Relaxed structures from a DFT study of Hf on Si's site next to P on Si's site in Si3N4 (P63/m)

They can include metastable forms, forms that only their symmetry keeps from distorting, and reference structures, such as a clean host or a free molecule. Many lattices were held, and may come from another functional. Learned potentials proposed many of the starting structures, and made any amorphous part.

A supercell with the defect (1 Hf, 48 N, 1 P and 34 Si atoms, charge +1), relaxed in r2SCAN:
84
Lattice="3.8027 -6.5865 -5.8122 3.8027 6.5865 -5.8122 7.6055 0 5.8122" pbc="T T T"
N 6.214 -1.976 -9.431
N 6.597 2.185 -9.41
N 10.006 -0.055 -9.197
Si 5.388 -1.531 -7.982
N 5.246 0.205 -7.975
Si 7.396 2.728 -7.963
Si 10.02 -1.14 -7.906
Si 7.826 -2.647 -6.525
N 6.227 -1.98 -6.53
N 10.009 -0.212 -6.469
Si 5.181 1.135 -6.524
Si 9.835 1.497 -6.54
N 6.635 2.164 -6.454
N 5.183 -4.63 -5.082
Si 3.59 -3.921 -5.08
N 3.802 -2.204 -5.079
N 8.626 -2.154 -5.074
N 11.407 -2.209 -5.085
Si 5.392 -1.535 -5.083
Si 13.002 -1.534 -5.082
N 5.213 0.191 -5.085
N 12.842 0.195 -5.076
N 8.955 1.856 -5.066
P 7.475 2.574 -5.077
N 7.805 4.14 -5.088
N 4.726 4.353 -5.084
Hf 6.329 5.536 -5.089
Si 10.038 -1.164 -5.044
Si 5.175 1.141 -3.651
N 6.639 2.153 -3.703
Si 6.009 -4.968 -3.572
N 7.613 -4.358 -3.632
Si 7.826 -2.654 -3.632
N 6.228 -1.976 -3.63
N 10.022 -0.217 -3.605
Si 12.811 1.142 -3.623
Si 9.843 1.487 -3.601
N 3.809 2.181 -3.615
N 11.417 2.177 -3.645
Si 3.982 3.902 -3.613
Si 2.399 -1.114 -2.272
Si 11.173 -3.903 -2.203
N 8.643 -2.19 -2.184
N 11.397 -2.192 -2.172
Si 5.408 -1.506 -2.181
Si 10.029 -1.161 -2.17
N 5.241 0.219 -2.196
N 8.985 1.972 -2.186
Si 7.409 2.674 -2.182
N 4.826 4.412 -2.172
N 7.594 4.393 -2.211
Si 9.2 5.068 -2.186
N 5.179 -4.515 -2.118
N 3.79 -2.145 -2.148
N 2.395 -0.046 -0.973
Si 2.204 1.628 -0.79
N 11.418 2.176 -0.753
Si 9 -5.448 -0.72
N 7.609 -4.409 -0.719
N 10.394 -4.419 -0.73
Si 7.847 -2.698 -0.739
N 6.288 -1.945 -0.747
N 9.994 -0.207 -0.74
Si 5.153 1.153 -0.74
Si 9.82 1.513 -0.732
N 6.583 2.148 -0.742
N 3.813 2.234 -0.716
Si 11.591 3.895 -0.741
N 10.014 4.602 -0.739
N 8.644 -2.212 0.715
Si 5.497 -1.573 0.722
Si 10.024 -1.165 0.69
N 5.062 0.135 0.718
N 8.987 1.989 0.701
Si 7.393 2.664 0.713
N 9.969 -0.194 2.098
Si 7.851 -2.698 2.178
N 6.284 -1.958 2.192
Si 5.15 1.145 2.182
Si 9.808 1.531 2.155
N 6.574 2.139 2.151
N 8.648 -2.202 3.632
N 5.212 0.2 3.633
N 8.975 2.065 3.577

A supercell with the defect (1 Hf, 48 N, 1 P and 34 Si atoms, charge +1), relaxed in HSE06:
84
Lattice="3.8027 -6.5865 -5.8122 3.8027 6.5865 -5.8122 7.6055 0 5.8122" pbc="T T T"
N 6.214 -1.977 -9.433
N 6.596 2.185 -9.411
N 10.009 -0.055 -9.201
Si 5.387 -1.532 -7.984
N 5.244 0.204 -7.975
Si 7.395 2.728 -7.964
Si 10.02 -1.138 -7.907
Si 7.828 -2.647 -6.525
N 6.227 -1.981 -6.532
N 10.007 -0.211 -6.47
Si 5.18 1.134 -6.523
Si 9.835 1.498 -6.54
N 6.637 2.161 -6.454
N 5.184 -4.627 -5.081
Si 3.59 -3.92 -5.081
N 3.802 -2.204 -5.08
N 8.627 -2.154 -5.073
N 11.407 -2.209 -5.086
Si 5.392 -1.537 -5.084
Si 13.002 -1.535 -5.084
N 5.214 0.19 -5.084
N 12.84 0.195 -5.076
N 8.956 1.859 -5.065
P 7.475 2.573 -5.077
N 7.802 4.141 -5.089
N 4.726 4.357 -5.084
Hf 6.329 5.534 -5.09
Si 10.038 -1.163 -5.044
N 6.64 2.153 -3.704
Si 6.009 -4.966 -3.572
N 7.614 -4.358 -3.631
Si 7.828 -2.655 -3.631
N 6.228 -1.978 -3.631
N 10.021 -0.216 -3.606
Si 5.174 1.14 -3.65
Si 12.81 1.141 -3.623
Si 9.843 1.489 -3.6
N 3.81 2.181 -3.614
N 11.417 2.177 -3.643
Si 3.982 3.902 -3.613
Si 2.402 -1.112 -2.272
Si 11.171 -3.902 -2.203
N 8.643 -2.189 -2.182
N 11.396 -2.191 -2.173
Si 5.408 -1.509 -2.182
Si 10.029 -1.16 -2.171
N 5.242 0.217 -2.195
N 8.985 1.973 -2.185
Si 7.407 2.675 -2.183
N 4.826 4.413 -2.172
N 7.593 4.393 -2.213
Si 9.199 5.066 -2.187
N 5.178 -4.517 -2.118
N 3.79 -2.146 -2.148
N 2.399 -0.045 -0.97
Si 2.204 1.63 -0.789
N 11.419 2.176 -0.752
Si 8.999 -5.449 -0.719
N 7.609 -4.41 -0.718
N 10.393 -4.418 -0.73
Si 7.848 -2.699 -0.738
N 6.286 -1.95 -0.748
N 9.996 -0.205 -0.741
Si 5.152 1.152 -0.74
Si 9.82 1.515 -0.731
N 6.582 2.15 -0.743
N 3.814 2.235 -0.716
Si 11.59 3.895 -0.741
N 10.013 4.601 -0.741
N 8.644 -2.209 0.717
Si 5.497 -1.575 0.721
Si 10.026 -1.164 0.689
N 5.066 0.135 0.718
N 8.986 1.988 0.703
Si 7.391 2.665 0.713
N 9.974 -0.192 2.098
Si 7.852 -2.698 2.179
N 6.283 -1.962 2.192
Si 5.149 1.144 2.183
Si 9.809 1.533 2.157
N 6.572 2.141 2.151
N 8.649 -2.2 3.634
N 5.212 0.199 3.634
N 8.974 2.065 3.579

A supercell with the defect (1 Hf, 48 N, 1 P and 34 Si atoms, charge +1), relaxed in PBEsol:
84
Lattice="3.8027 -6.5865 -5.8122 3.8027 6.5865 -5.8122 7.6055 0 5.8122" pbc="T T T"
N 6.228 -1.986 -9.433
N 6.58 2.183 -9.41
N 10.008 -0.038 -9.195
Si 5.394 -1.549 -7.984
N 5.243 0.189 -7.976
Si 7.373 2.733 -7.961
Si 10.032 -1.129 -7.906
Si 7.843 -2.649 -6.525
N 6.235 -1.996 -6.531
N 10.016 -0.2 -6.467
Si 5.171 1.121 -6.525
Si 9.827 1.51 -6.542
N 6.619 2.158 -6.454
N 5.17 -4.618 -5.081
Si 3.57 -3.919 -5.08
N 3.8 -2.204 -5.078
N 11.409 -2.211 -5.086
N 8.64 -2.149 -5.074
Si 5.397 -1.552 -5.083
Si 13.011 -1.55 -5.083
N 5.209 0.175 -5.086
N 12.837 0.18 -5.077
N 8.944 1.857 -5.066
P 7.458 2.572 -5.077
N 7.798 4.141 -5.088
N 4.758 4.364 -5.083
Hf 6.354 5.561 -5.089
Si 10.05 -1.152 -5.042
Si 5.165 1.128 -3.651
N 6.625 2.147 -3.702
Si 5.998 -4.946 -3.572
N 7.612 -4.358 -3.634
Si 7.842 -2.657 -3.632
N 6.235 -1.992 -3.63
N 10.03 -0.204 -3.604
Si 12.8 1.127 -3.623
Si 9.837 1.502 -3.601
N 3.812 2.184 -3.614
N 11.417 2.177 -3.647
Si 4.006 3.904 -3.615
Si 2.409 -1.099 -2.273
Si 11.152 -3.902 -2.205
N 8.657 -2.188 -2.184
N 11.396 -2.193 -2.173
Si 5.413 -1.524 -2.18
Si 10.039 -1.147 -2.169
N 5.237 0.203 -2.196
N 8.976 1.986 -2.186
Si 7.389 2.674 -2.183
N 4.843 4.413 -2.171
N 7.595 4.391 -2.214
Si 9.207 5.05 -2.185
N 5.166 -4.497 -2.115
N 3.788 -2.142 -2.144
N 2.396 -0.028 -0.972
Si 2.194 1.651 -0.788
N 11.422 2.18 -0.754
Si 8.987 -5.462 -0.72
N 7.607 -4.41 -0.72
N 10.378 -4.423 -0.731
Si 7.863 -2.702 -0.739
N 6.298 -1.954 -0.746
N 10 -0.19 -0.741
Si 5.139 1.137 -0.74
Si 9.817 1.532 -0.732
N 6.569 2.139 -0.741
N 3.813 2.234 -0.713
Si 11.615 3.898 -0.739
N 10.028 4.591 -0.738
N 8.659 -2.21 0.715
Si 5.5 -1.589 0.723
Si 10.034 -1.151 0.688
N 5.04 0.117 0.718
N 8.981 2.004 0.701
Si 7.377 2.664 0.712
N 9.973 -0.177 2.096
N 6.56 2.129 2.148
Si 7.868 -2.701 2.177
N 6.294 -1.968 2.193
Si 5.136 1.129 2.182
Si 9.804 1.55 2.156
N 8.666 -2.201 3.632
N 5.206 0.185 3.633
N 8.965 2.082 3.575

A supercell with the defect (1 Hf, 48 N, 1 P and 34 Si atoms, charge +1), relaxed in RPBE:
84
Lattice="3.8027 -6.5865 -5.8122 3.8027 6.5865 -5.8122 7.6055 0 5.8122" pbc="T T T"
N 6.228 -1.981 -9.433
N 6.586 2.18 -9.409
N 9.994 -0.039 -9.191
Si 5.394 -1.546 -7.983
N 5.248 0.191 -7.976
Si 7.375 2.733 -7.961
Si 10.027 -1.131 -7.905
Si 7.841 -2.648 -6.525
N 6.235 -1.99 -6.53
N 10.013 -0.203 -6.467
Si 5.172 1.122 -6.526
Si 9.828 1.506 -6.542
N 6.62 2.156 -6.457
N 5.171 -4.624 -5.081
Si 3.574 -3.921 -5.08
N 3.801 -2.205 -5.077
N 11.409 -2.211 -5.086
N 8.636 -2.147 -5.074
Si 5.397 -1.549 -5.082
Si 13.011 -1.547 -5.083
N 5.212 0.178 -5.086
N 12.843 0.183 -5.077
N 8.945 1.846 -5.065
P 7.462 2.569 -5.077
N 7.807 4.139 -5.088
N 4.75 4.362 -5.084
Hf 6.351 5.559 -5.089
Si 10.047 -1.154 -5.041
Si 5.166 1.129 -3.65
N 6.626 2.145 -3.699
Si 5.998 -4.948 -3.57
N 7.612 -4.358 -3.634
Si 7.839 -2.655 -3.633
N 6.235 -1.985 -3.63
N 10.028 -0.207 -3.603
Si 12.803 1.128 -3.623
Si 9.838 1.497 -3.6
N 3.811 2.182 -3.614
N 11.417 2.176 -3.647
Si 4.001 3.904 -3.615
Si 2.403 -1.1 -2.275
Si 11.155 -3.902 -2.205
N 8.655 -2.188 -2.185
N 11.396 -2.192 -2.172
Si 5.413 -1.52 -2.18
Si 10.036 -1.15 -2.169
N 5.241 0.206 -2.196
N 8.975 1.981 -2.187
Si 7.392 2.673 -2.183
N 4.838 4.413 -2.171
N 7.595 4.392 -2.216
Si 9.207 5.055 -2.186
N 5.168 -4.496 -2.114
N 3.787 -2.14 -2.143
N 2.382 -0.028 -0.977
Si 2.194 1.649 -0.79
N 11.419 2.177 -0.754
Si 8.991 -5.461 -0.72
N 7.608 -4.411 -0.72
N 10.384 -4.426 -0.731
Si 7.861 -2.701 -0.74
N 6.303 -1.944 -0.747
N 9.993 -0.193 -0.741
Si 5.142 1.14 -0.74
Si 9.815 1.528 -0.733
N 6.573 2.136 -0.741
N 3.814 2.234 -0.712
Si 11.61 3.897 -0.739
N 10.027 4.596 -0.739
N 8.657 -2.211 0.715
Si 5.506 -1.584 0.722
Si 10.031 -1.154 0.688
N 5.045 0.12 0.718
N 8.98 1.999 0.7
Si 7.38 2.663 0.712
N 9.964 -0.179 2.095
N 6.565 2.126 2.148
Si 7.867 -2.701 2.178
N 6.299 -1.959 2.193
Si 5.139 1.131 2.182
Si 9.803 1.547 2.155
N 8.663 -2.202 3.633
N 5.21 0.188 3.633
N 8.966 2.083 3.574
